Relaxed structures from a DFT study of these cases:
- an N dangling bond (backed by three Ga) with added H near the interface of Al2SiO5 on GaN(0001)
- an N dangling bond (backed by three Ga) near the interface of Al2SiO5 on GaN(0001)

They can include metastable forms and reference structures, such as a clean host or a free molecule. Learned potentials proposed many of the starting structures, and made any amorphous part.

A periodic cell (Al30Ga75H3N75O76Si15, charge -1), relaxed in r2SCAN:
274
Lattice="11.4785 0 0 -0.4415 11.47 0 0.5053 -0.5656 23.5528" pbc="T T T"
N 3.595 0.922 0.041
N 0.997 10.134 0.049
N 0.478 1.66 0.084
N 2.701 3.958 0.099
N 8.077 5.548 0.085
N 10.284 7.841 0.067
N 7.244 8.607 0.052
N 9.403 10.872 0.106
Ga 8.531 0.663 0.464
Ga 5.401 1.485 0.493
Ga 3.638 7.532 0.545
Ga 7.581 3.724 0.56
Ga 4.514 4.513 0.583
Ga 1.419 5.292 0.636
Ga 9.876 6.014 0.616
Ga 6.707 6.836 0.627
Ga 5.86 9.837 0.56
Ga 2.81 10.553 0.597
Ga 2.243 2.182 0.7
Ga 10.693 2.993 0.663
Ga 0.58 8.335 0.656
Ga 8.96 9.158 0.688
Ga -0.39 11.359 0.713
N 8.462 0.702 2.505
N 5.399 1.446 2.482
N 7.601 3.744 2.528
N 3.62 7.559 2.544
N 5.852 9.882 2.534
N 2.301 2.194 2.628
N 10.695 2.978 2.611
N 4.516 4.497 2.559
N 1.432 5.293 2.591
N 9.831 6.035 2.579
N 6.725 6.809 2.589
N 0.567 8.331 2.596
N 8.948 9.084 2.648
N 2.766 10.615 2.564
N -0.32 11.382 2.665
Ga 6.725 0.19 3.169
Ga 3.651 0.923 3.196
Ga 8.911 2.461 3.177
Ga 5.838 3.226 3.163
Ga 2.756 3.996 3.196
Ga 11.145 4.765 3.218
Ga 8.05 5.528 3.183
Ga 4.952 6.288 3.171
Ga 1.886 7.063 3.234
Ga 10.272 7.82 3.227
Ga 7.169 8.596 3.198
Ga 4.089 9.341 3.175
Ga 1.008 10.117 3.239
Ga 9.355 10.898 3.184
Ga 0.535 1.694 3.256
N 6.721 0.182 5.142
N 8.929 2.468 5.144
N 5.838 3.23 5.129
N 8.052 5.526 5.148
N 4.952 6.29 5.137
N 4.077 9.35 5.148
N 3.636 0.93 5.163
N 0.545 1.699 5.211
N 2.749 3.989 5.162
N 11.149 4.761 5.17
N 1.875 7.061 5.186
N 10.276 7.827 5.186
N 7.159 8.594 5.163
N 0.997 10.117 5.196
N 9.37 10.891 5.165
Ga 11.574 -0.093 5.82
Ga 8.491 0.686 5.784
Ga 5.397 1.454 5.779
Ga 2.317 2.208 5.812
Ga 10.691 2.978 5.789
Ga 7.603 3.737 5.766
Ga 4.516 4.51 5.77
Ga 1.437 5.271 5.795
Ga 9.822 6.039 5.777
Ga 6.713 6.803 5.766
Ga 3.649 7.568 5.794
Ga 0.56 8.341 5.827
Ga 8.931 9.104 5.783
Ga 5.835 9.867 5.787
Ga 2.761 10.617 5.819
N 8.501 0.687 7.745
N 5.384 1.463 7.733
N 10.7 2.978 7.746
N 7.603 3.734 7.726
N 4.506 4.513 7.729
N 1.439 5.275 7.749
N 9.834 6.038 7.726
N 6.707 6.798 7.723
N 3.649 7.564 7.746
N 8.933 9.095 7.749
N 5.829 9.869 7.748
N 11.569 -0.097 7.798
N 2.309 2.204 7.789
N 0.572 8.357 7.788
N 2.752 10.615 7.791
Ga 6.721 0.197 8.342
Ga 8.054 5.536 8.308
Ga 3.644 0.921 8.412
Ga 0.525 1.695 8.392
Ga 8.938 2.473 8.372
Ga 5.824 3.249 8.361
Ga 2.756 4.005 8.392
Ga 11.155 4.76 8.359
Ga 4.948 6.282 8.4
Ga 1.893 7.058 8.391
Ga 10.276 7.826 8.362
Ga 7.159 8.582 8.359
Ga 4.074 9.328 8.426
Ga 9.351 10.867 8.423
Ga 0.992 10.138 8.471
N 8.075 5.551 10.238
N 6.714 0.229 10.269
N 8.949 2.491 10.338
N 5.815 3.267 10.311
N 11.17 4.756 10.314
N 1.9 7.055 10.328
N 10.308 7.815 10.303
N 7.145 8.571 10.304
N 3.639 0.913 10.387
N 0.503 1.692 10.363
N 2.744 4.005 10.365
N 4.94 6.261 10.363
N 4.073 9.299 10.382
N 9.309 10.857 10.411
N 0.98 10.171 10.495
Ga 7.599 3.796 10.849
Ga 5.405 1.467 10.936
Ga 2.288 2.205 10.886
Ga 9.833 6.042 10.853
Ga 6.718 6.781 10.89
Ga 0.583 8.322 10.945
Ga 5.846 9.886 10.897
Ga 8.44 0.715 10.967
Ga 10.7 3.006 10.977
Ga 4.502 4.509 11.046
Ga 1.436 5.301 10.961
Ga 8.91 9.017 11.01
Ga 11.486 -0.064 11.054
Ga 3.642 7.525 11.117
Ga 2.818 10.589 11.118
H 9.013 8.643 12.488
O 6.005 10.359 12.607
O 2.231 2.1 12.749
O 7.57 3.84 12.699
O 9.793 5.682 12.703
O 6.839 6.415 12.68
O 8.346 1.096 12.838
O 5.453 1.822 12.795
O 0.954 8.177 12.758
O 11.082 0.379 12.91
O 11.098 3.161 12.888
O 4.162 4.167 12.917
O 1.189 5.455 12.864
O 3.569 7.083 12.897
O 3.306 10.416 12.884
Al 7.107 2.272 13.408
Al 0.614 1.782 13.517
Al 11.141 4.837 13.487
Al 8.19 5.439 13.504
Al 3.865 2.243 13.604
Al 2.152 6.662 13.795
Al 9.5 0.197 13.899
O 8.135 10.104 14.005
Si 6.448 10.09 14.096
Si 0.547 8.825 14.185
Al 6.351 7.05 14.286
O 1.326 10.213 14.432
Si 2.871 10.791 14.375
Si 4.276 4.767 14.45
O 10.488 8.894 14.474
O 3.461 0.889 14.631
O 8.126 7.048 14.621
O 5.938 8.659 14.621
O 5.56 5.604 14.847
O 8.748 4.487 14.876
Al 8.83 8.649 14.854
O 7.088 2.418 15.077
O 4.079 3.255 15.136
O 2.95 5.521 15.1
O 1.152 7.547 15.085
O 6.47 -0.273 15.162
O 0.787 1.723 15.189
O 11.195 5.249 15.26
O 9.716 0.766 15.481
O 3.547 10.274 15.838
Si 9.764 4.755 16.025
Al 0.095 6.755 16.441
O 8.62 9.28 16.411
Al 1.047 0.813 16.573
Si 6.656 2.443 16.575
Al 5.612 -0.363 16.658
O 5.284 1.53 16.834
Al 3.604 2.415 16.758
O 10.113 3.363 16.832
O 0.757 10.568 16.867
Al 9.481 1.38 17.035
O 1.782 3.516 16.958
Al 2.787 5.06 16.973
O 9.699 6.112 16.953
O 6.6 3.897 17.219
O 2.676 0.978 17.294
O 1.465 6.19 17.418
O 11.149 8.153 17.399
Al 2.65 10.638 17.388
O 7.746 1.592 17.512
Al 0.24 3.237 17.689
O 3.893 6.613 17.678
O 6.714 6.781 17.721
O 4.006 3.896 17.754
Si 8.142 9.713 17.838
O 6.527 10.14 17.767
O 11.31 1.389 17.878
Si 0.384 9.424 17.976
Al 8.432 6.729 18.233
O 2.021 9.057 18.195
O 4.202 10.813 18.209
O 9.354 -0.267 18.252
Si 5.324 6.904 18.514
Al 2.42 7.33 18.453
Al 5.562 4.091 18.601
O 8.455 8.44 18.799
O 11.315 4.109 19.131
Al 5.428 10.073 19.225
O 11.238 10.202 19.206
Al 10.74 0.153 19.277
O 8.825 5.299 19.264
O 4.963 8.311 19.25
Al 7.539 1.733 19.387
O 9.166 2.542 19.361
O 5.381 5.596 19.545
O 6.196 2.823 19.635
Si 9.762 4.071 19.64
O 7.046 0.102 19.973
O 2.077 6.93 20.044
O 10.679 0.927 20.9
O 5.311 10.029 21.08
O 1.747 -0.379 21.301
O 7.691 2.007 21.323
O 1.41 2.548 21.328
O 10.123 3.789 21.267
O 2.328 4.711 21.322
O 9.386 7.286 21.297
O 7.985 9.834 21.27
O 4.614 2.612 21.419
O 6.352 7.501 21.351
O 0.263 8.609 21.429
O 2.918 9.026 21.368
Si 6.246 2.939 21.517
O 6.691 4.484 21.498
Al 5.669 5.883 21.52
O 0.281 6.01 21.476
Si 2.413 6.344 21.503
O 4.049 6.676 21.51
Si 6.73 10.791 21.474
Al 9.449 2.128 21.586
Al 0.46 4.219 21.593
Al 4.598 8.438 21.554
Al 7.94 8.146 21.71
Al 0.813 0.962 21.788
Al 3.046 3.187 21.807
Si 1.509 9.584 21.828
Si 10.871 7.313 21.864
H 4.043 0.354 22.573
H 8.544 4.997 22.617
N 7.181 -0.346 23.241
N 6.324 2.688 23.417
N 2.316 6.515 23.38
N 9.471 1.932 23.457
N 11.69 4.164 23.527
N 5.48 5.716 23.54
N 4.631 8.737 23.509

A periodic cell (Al30Ga75H3N75O76Si15, charge +1), relaxed in r2SCAN:
274
Lattice="11.4785 0 0 -0.4415 11.47 0 0.5053 -0.5656 23.5528" pbc="T T T"
N 3.583 0.926 0.029
N 7.233 8.609 0.042
N 0.989 10.142 0.044
N 0.465 1.667 0.066
N 2.692 3.966 0.085
N 8.072 5.561 0.077
N 10.281 7.854 0.068
N 9.366 10.886 0.26
Ga 8.462 0.728 0.451
Ga 5.379 1.498 0.492
Ga 7.568 3.739 0.542
Ga 3.628 7.542 0.53
Ga 10.683 3.008 0.641
Ga 4.5 4.516 0.58
Ga 1.414 5.299 0.629
Ga 9.874 6.011 0.609
Ga 6.696 6.833 0.617
Ga 5.847 9.84 0.55
Ga 2.812 10.559 0.587
Ga 2.239 2.194 0.686
Ga 0.582 8.339 0.658
Ga 8.936 9.102 0.708
Ga -0.345 11.382 0.718
N 8.467 0.697 2.486
N 5.396 1.446 2.476
N 7.598 3.743 2.513
N 3.617 7.559 2.533
N 5.845 9.878 2.525
N 2.296 2.193 2.613
N 10.693 2.983 2.592
N 4.51 4.497 2.553
N 1.429 5.293 2.583
N 9.827 6.037 2.57
N 6.718 6.807 2.581
N 0.563 8.332 2.594
N 2.761 10.616 2.553
N 8.94 9.089 2.657
N -0.331 11.382 2.662
Ga 6.711 0.184 3.159
Ga 3.645 0.922 3.193
Ga 8.916 2.477 3.167
Ga 5.835 3.227 3.158
Ga 2.751 3.996 3.195
Ga 11.145 4.768 3.213
Ga 8.047 5.526 3.178
Ga 4.944 6.285 3.17
Ga 1.884 7.059 3.232
Ga 10.276 7.811 3.231
Ga 7.148 8.589 3.2
Ga 4.079 9.338 3.171
Ga 1.012 10.112 3.24
Ga 9.352 10.9 3.206
Ga 0.535 1.71 3.25
N 6.725 0.178 5.125
N 8.928 2.462 5.127
N 5.837 3.228 5.119
N 8.051 5.523 5.14
N 4.95 6.287 5.131
N 4.076 9.347 5.139
N 3.635 0.927 5.153
N 0.543 1.694 5.197
N 2.747 3.985 5.154
N 11.147 4.758 5.161
N 1.873 7.059 5.179
N 10.271 7.827 5.182
N 7.16 8.589 5.156
N 0.993 10.117 5.191
N 9.369 10.887 5.164
Ga 11.577 -0.092 5.827
Ga 8.486 0.689 5.787
Ga 5.393 1.455 5.774
Ga 2.317 2.206 5.814
Ga 10.69 2.977 5.788
Ga 7.598 3.735 5.763
Ga 4.512 4.506 5.772
Ga 1.436 5.268 5.797
Ga 9.82 6.034 5.778
Ga 6.71 6.795 5.768
Ga 3.646 7.564 5.796
Ga 0.56 8.338 5.83
Ga 8.929 9.099 5.792
Ga 5.83 9.865 5.784
Ga 2.761 10.616 5.821
N 8.502 0.683 7.737
N 5.387 1.456 7.721
N 10.701 2.972 7.737
N 7.605 3.728 7.716
N 4.508 4.506 7.723
N 1.441 5.269 7.743
N 9.836 6.034 7.723
N 6.709 6.794 7.72
N 3.649 7.557 7.741
N 8.934 9.09 7.748
N 5.832 9.863 7.738
N 11.572 -0.101 7.793
N 2.311 2.198 7.781
N 0.571 8.351 7.785
N 2.754 10.609 7.784
Ga 6.722 0.192 8.343
Ga 8.056 5.528 8.311
Ga 3.646 0.916 8.413
Ga 0.529 1.692 8.397
Ga 8.941 2.47 8.375
Ga 5.826 3.242 8.363
Ga 2.758 3.999 8.397
Ga 11.159 4.755 8.363
Ga 4.947 6.274 8.404
Ga 1.894 7.05 8.396
Ga 10.277 7.82 8.366
Ga 7.158 8.576 8.36
Ga 4.073 9.32 8.428
Ga 9.355 10.866 8.422
Ga 0.996 10.133 8.476
N 8.077 5.542 10.235
N 6.715 0.221 10.264
N 8.952 2.485 10.334
N 5.817 3.26 10.307
N 11.172 4.749 10.311
N 1.901 7.047 10.326
N 10.309 7.808 10.308
N 7.15 8.564 10.303
N 3.643 0.907 10.382
N 0.506 1.687 10.358
N 2.746 4 10.364
N 4.942 6.253 10.36
N 4.075 9.291 10.379
N 9.314 10.854 10.4
N 0.984 10.164 10.489
Ga 5.407 1.461 10.94
Ga 2.291 2.199 10.889
Ga 7.6 3.788 10.855
Ga 9.834 6.03 10.862
Ga 6.72 6.771 10.894
Ga 5.845 9.88 10.898
Ga 8.442 0.71 10.965
Ga 10.702 3 10.984
Ga 1.437 5.293 10.97
Ga 0.589 8.316 10.952
Ga 8.912 9.021 10.996
Ga 11.492 -0.069 11.054
Ga 4.503 4.502 11.053
Ga 3.643 7.517 11.121
Ga 2.82 10.584 11.122
H 9.036 8.675 12.484
O 6.02 10.346 12.605
O 2.235 2.084 12.748
O 7.574 3.825 12.701
O 9.793 5.672 12.705
O 6.843 6.404 12.678
O 8.351 1.077 12.832
O 5.458 1.81 12.796
O 0.961 8.173 12.758
O 11.089 0.367 12.903
O 11.101 3.152 12.885
O 4.162 4.155 12.918
O 1.186 5.447 12.868
O 3.572 7.067 12.895
O 3.314 10.413 12.884
Al 7.114 2.255 13.412
Al 0.617 1.774 13.518
Al 11.139 4.827 13.498
Al 8.191 5.424 13.511
Al 3.867 2.232 13.605
Al 2.156 6.65 13.799
Al 9.508 0.175 13.887
O 8.141 10.078 14.014
Si 6.449 10.073 14.099
Si 0.551 8.817 14.186
Al 6.349 7.038 14.286
O 1.331 10.204 14.435
Si 2.874 10.784 14.378
Si 4.28 4.756 14.453
O 10.49 8.879 14.47
O 3.463 0.882 14.637
O 8.125 7.031 14.621
O 5.932 8.646 14.622
O 5.566 5.589 14.847
O 8.761 4.471 14.878
Al 8.836 8.623 14.867
O 7.116 2.4 15.082
O 4.087 3.243 15.138
O 2.952 5.508 15.104
O 1.157 7.539 15.085
O 6.478 -0.281 15.158
O 0.783 1.731 15.192
O 11.195 5.245 15.273
O 9.726 0.745 15.468
O 3.554 10.272 15.841
Si 9.762 4.755 16.037
Al 0.096 6.757 16.437
O 8.622 9.229 16.434
Al 5.611 -0.37 16.648
Al 1.063 0.836 16.58
Si 6.678 2.445 16.576
O 5.311 1.527 16.843
Al 3.633 2.406 16.758
O 10.103 3.371 16.869
O 0.757 10.587 16.873
Al 9.497 1.369 17.013
O 1.767 3.516 16.983
Al 2.773 5.048 16.968
O 9.691 6.116 16.959
O 6.614 3.9 17.219
O 2.692 0.985 17.3
O 1.461 6.187 17.423
O 11.152 8.156 17.397
Al 2.653 10.643 17.388
O 7.78 1.616 17.53
Al 11.711 3.249 17.721
O 4.011 3.9 17.747
O 3.892 6.628 17.688
O 6.706 6.801 17.723
Si 8.14 9.711 17.844
O 6.527 10.138 17.76
O 11.305 1.396 17.89
Si 0.386 9.431 17.969
O 9.362 -0.275 18.239
Al 8.427 6.747 18.224
O 2.022 9.064 18.189
O 4.206 10.814 18.212
Al 2.41 7.336 18.441
Si 5.318 6.919 18.515
Al 5.564 4.098 18.587
O 8.433 8.453 18.84
O 11.31 4.118 19.177
Al 5.436 10.08 19.218
O 11.243 10.196 19.212
Al 10.746 0.146 19.265
O 8.809 5.323 19.275
O 4.966 8.314 19.291
Al 7.532 1.736 19.382
O 9.151 2.56 19.463
O 5.387 5.602 19.547
O 6.195 2.835 19.642
Si 9.748 4.107 19.668
O 7.08 0.088 19.959
O 2.077 6.968 20.047
O 10.675 0.919 20.9
O 5.339 10.036 21.084
O 1.749 -0.359 21.302
O 7.65 1.974 21.348
O 1.403 2.567 21.314
O 10.108 3.836 21.299
O 2.328 4.724 21.306
O 9.391 7.287 21.302
O 8.032 9.868 21.339
O 4.599 2.591 21.417
O 6.359 7.502 21.353
O 0.238 8.649 21.446
O 2.921 9.047 21.37
Al 9.428 2.153 21.524
Si 6.225 2.927 21.509
O 6.669 4.479 21.514
Al 5.66 5.886 21.469
O 0.309 6.04 21.483
Si 2.401 6.354 21.495
O 4.044 6.682 21.511
Al 4.6 8.444 21.516
Si 6.747 10.812 21.473
Al 0.456 4.233 21.56
Al 7.945 8.153 21.681
Al 0.812 0.986 21.761
Al 3.041 3.198 21.788
Si 1.511 9.603 21.814
Si 10.876 7.328 21.859
H 4.037 0.361 22.561
H 8.547 5.013 22.609
N 7.171 -0.337 23.251
N 9.462 1.946 23.425
N 6.308 2.696 23.422
N 2.312 6.526 23.378
N 11.689 4.176 23.513
N 5.472 5.719 23.541
N 4.626 8.741 23.494

A periodic cell (Al30Ga75H3N75O76Si15, charge -1), relaxed in HSE06:
274
Lattice="11.4785 0 0 -0.4415 11.47 0 0.5053 -0.5656 23.5528" pbc="T T T"
N 4.968 6.283 0
N 3.591 0.926 0.051
N 0.475 1.663 0.092
N 2.698 3.961 0.113
N 8.072 5.549 0.095
N 10.281 7.843 0.082
N 7.239 8.604 0.068
N 0.994 10.137 0.063
N 9.397 10.874 0.13
Ga 8.527 0.67 0.461
Ga 5.397 1.486 0.496
Ga 3.633 7.535 0.55
Ga 7.58 3.723 0.557
Ga 4.511 4.514 0.591
Ga 1.419 5.298 0.645
Ga 9.869 6.018 0.629
Ga 6.701 6.833 0.637
Ga 5.858 9.838 0.566
Ga 2.806 10.558 0.607
Ga 2.238 2.184 0.709
Ga 10.687 2.994 0.663
Ga 0.578 8.338 0.666
Ga 8.955 9.159 0.699
Ga -0.394 11.363 0.72
N 8.457 0.706 2.506
N 5.396 1.448 2.485
N 7.598 3.745 2.528
N 3.617 7.562 2.549
N 5.848 9.884 2.538
N 2.297 2.196 2.635
N 10.69 2.981 2.612
N 4.513 4.499 2.565
N 1.429 5.296 2.599
N 9.826 6.037 2.588
N 6.721 6.809 2.597
N 0.563 8.333 2.605
N 2.763 10.618 2.572
N 8.944 9.086 2.657
N -0.323 11.386 2.671
Ga 6.722 0.193 3.17
Ga 3.648 0.926 3.2
Ga 8.907 2.464 3.179
Ga 5.836 3.227 3.164
Ga 2.753 3.998 3.199
Ga 11.142 4.766 3.22
Ga 8.045 5.527 3.186
Ga 4.947 6.289 3.175
Ga 1.883 7.066 3.238
Ga 10.268 7.822 3.232
Ga 7.164 8.597 3.201
Ga 4.086 9.342 3.179
Ga 1.005 10.12 3.242
Ga 9.35 10.901 3.181
Ga 0.531 1.698 3.257
N 6.717 0.184 5.143
N 8.925 2.47 5.145
N 5.835 3.231 5.13
N 4.948 6.291 5.14
N 3.634 0.933 5.165
N 0.541 1.702 5.211
N 2.747 3.991 5.164
N 11.146 4.762 5.171
N 8.048 5.527 5.15
N 1.872 7.063 5.189
N 10.272 7.829 5.189
N 7.155 8.595 5.166
N 4.074 9.352 5.15
N 0.994 10.12 5.198
N 9.365 10.893 5.164
Ga 11.57 -0.09 5.816
Ga 8.487 0.688 5.782
Ga 5.394 1.456 5.779
Ga 2.313 2.21 5.81
Ga 10.688 2.979 5.788
Ga 7.599 3.739 5.766
Ga 4.513 4.511 5.77
Ga 1.434 5.273 5.794
Ga 9.819 6.04 5.775
Ga 6.71 6.804 5.765
Ga 3.646 7.57 5.794
Ga 0.557 8.343 5.826
Ga 8.927 9.107 5.781
Ga 5.831 9.869 5.787
Ga 2.758 10.619 5.819
N 8.496 0.69 7.743
N 5.382 1.465 7.732
N 10.697 2.979 7.744
N 7.6 3.735 7.725
N 4.504 4.513 7.728
N 1.437 5.276 7.746
N 9.831 6.04 7.723
N 6.704 6.799 7.722
N 3.646 7.565 7.745
N 8.93 9.097 7.747
N 5.825 9.871 7.747
N 11.567 -0.094 7.794
N 2.307 2.205 7.786
N 0.569 8.359 7.784
N 2.749 10.617 7.789
Ga 6.718 0.198 8.34
Ga 8.051 5.536 8.303
Ga 3.642 0.924 8.407
Ga 0.523 1.697 8.386
Ga 8.935 2.474 8.368
Ga 5.822 3.25 8.359
Ga 2.753 4.006 8.387
Ga 11.152 4.761 8.352
Ga 4.945 6.283 8.396
Ga 1.89 7.06 8.383
Ga 10.272 7.828 8.354
Ga 7.155 8.584 8.354
Ga 4.071 9.33 8.423
Ga 9.349 10.87 8.415
Ga 0.989 10.141 8.464
N 8.073 5.549 10.232
N 6.711 0.23 10.268
N 8.949 2.494 10.333
N 5.814 3.268 10.309
N 11.168 4.757 10.306
N 1.895 7.056 10.318
N 10.306 7.814 10.295
N 7.141 8.571 10.298
N 3.639 0.918 10.381
N 0.504 1.694 10.355
N 2.74 4.007 10.359
N 4.939 6.26 10.358
N 4.07 9.3 10.378
N 9.307 10.861 10.402
N 0.976 10.174 10.484
Ga 7.599 3.796 10.848
Ga 9.831 6.042 10.843
Ga 5.404 1.47 10.934
Ga 2.287 2.207 10.881
Ga 6.719 6.78 10.882
Ga 0.58 8.325 10.935
Ga 5.843 9.887 10.893
Ga 11.483 -0.06 11.041
Ga 8.439 0.719 10.958
Ga 10.701 3.008 10.97
Ga 4.498 4.508 11.038
Ga 1.432 5.303 10.951
Ga 8.909 9.021 10.993
Ga 3.636 7.523 11.105
Ga 2.813 10.593 11.107
H 9.019 8.652 12.477
O 5.999 10.347 12.607
O 2.231 2.098 12.744
O 7.572 3.835 12.697
O 9.794 5.675 12.689
O 6.851 6.411 12.671
O 0.951 8.183 12.745
O 8.342 1.095 12.829
O 5.454 1.827 12.794
O 11.079 0.385 12.897
O 11.105 3.162 12.878
O 4.158 4.163 12.911
O 1.182 5.455 12.853
O 3.556 7.076 12.882
O 3.29 10.444 12.876
Al 7.109 2.272 13.413
Al 0.614 1.781 13.511
Al 11.138 4.836 13.48
Al 8.198 5.435 13.495
Al 3.863 2.243 13.599
Al 2.151 6.65 13.785
Al 9.499 0.198 13.885
O 8.141 10.102 13.989
Si 6.456 10.082 14.088
Si 0.55 8.815 14.175
Al 6.363 7.044 14.274
Si 4.278 4.765 14.441
O 1.335 10.195 14.438
Si 2.867 10.797 14.372
O 10.493 8.886 14.463
O 3.453 0.895 14.633
O 8.134 7.044 14.608
O 5.955 8.649 14.609
O 5.559 5.604 14.827
Al 8.834 8.646 14.838
O 8.765 4.49 14.866
O 7.104 2.409 15.084
O 4.09 3.253 15.129
O 2.954 5.512 15.093
O 1.152 7.533 15.066
O 6.483 -0.29 15.163
O 0.783 1.708 15.182
O 11.2 5.248 15.253
O 9.711 0.763 15.465
O 3.556 10.283 15.827
Si 9.775 4.756 16.019
Al 0.105 6.754 16.432
O 8.611 9.277 16.393
Al 1.073 0.828 16.574
Si 6.674 2.435 16.582
Al 5.622 -0.373 16.651
Al 3.633 2.405 16.745
O 5.307 1.518 16.831
O 10.114 3.367 16.829
O 9.71 6.11 16.947
O 0.786 10.583 16.874
Al 9.489 1.347 17.026
O 1.776 3.511 16.952
Al 2.784 5.045 16.966
O 6.594 3.884 17.229
O 2.699 0.984 17.294
O 1.474 6.188 17.41
O 11.171 8.163 17.375
Al 2.664 10.638 17.378
O 7.77 1.603 17.531
Al 11.713 3.236 17.678
O 4.005 3.882 17.747
O 3.899 6.599 17.683
O 6.72 6.761 17.739
Si 8.152 9.703 17.825
O 6.542 10.138 17.773
O 11.311 1.386 17.868
Si 0.406 9.426 17.965
O 9.374 -0.28 18.235
Al 8.441 6.719 18.228
O 2.035 9.05 18.182
O 4.217 10.8 18.198
Si 5.327 6.89 18.521
Al 2.429 7.321 18.452
Al 5.554 4.081 18.606
O 8.473 8.431 18.778
O 11.318 4.1 19.122
O 4.972 8.301 19.242
Al 5.437 10.056 19.221
O 11.256 10.201 19.193
Al 10.753 0.146 19.27
O 8.845 5.3 19.263
Al 7.537 1.737 19.407
O 9.166 2.544 19.416
O 6.189 2.819 19.647
Si 9.778 4.076 19.647
O 5.371 5.585 19.551
O 7.058 0.098 19.986
O 2.081 6.93 20.043
O 10.69 0.926 20.89
O 5.31 10.021 21.072
O 1.744 -0.378 21.319
O 7.679 2.012 21.336
O 1.412 2.555 21.35
O 10.144 3.805 21.273
O 2.322 4.716 21.34
O 9.39 7.287 21.319
O 7.974 9.816 21.282
O 4.608 2.624 21.431
O 6.343 7.497 21.369
O 0.258 8.617 21.449
O 2.911 9.023 21.388
Si 6.239 2.943 21.528
O 6.677 4.488 21.509
Al 5.654 5.883 21.534
O 0.308 6.028 21.5
Si 2.393 6.352 21.511
O 4.036 6.678 21.522
Si 6.727 10.78 21.478
Al 9.449 2.14 21.559
Al 0.467 4.226 21.623
Al 4.592 8.438 21.573
Al 7.934 8.134 21.73
Al 0.813 0.967 21.796
Al 3.044 3.196 21.823
Si 1.506 9.587 21.846
Si 10.874 7.32 21.884
H 4.035 0.358 22.586
H 8.54 5.003 22.629
N 7.176 -0.349 23.242
N 9.47 1.935 23.443
N 6.32 2.69 23.426
N 2.313 6.52 23.393
N 11.686 4.171 23.546
N 4.627 8.742 23.521
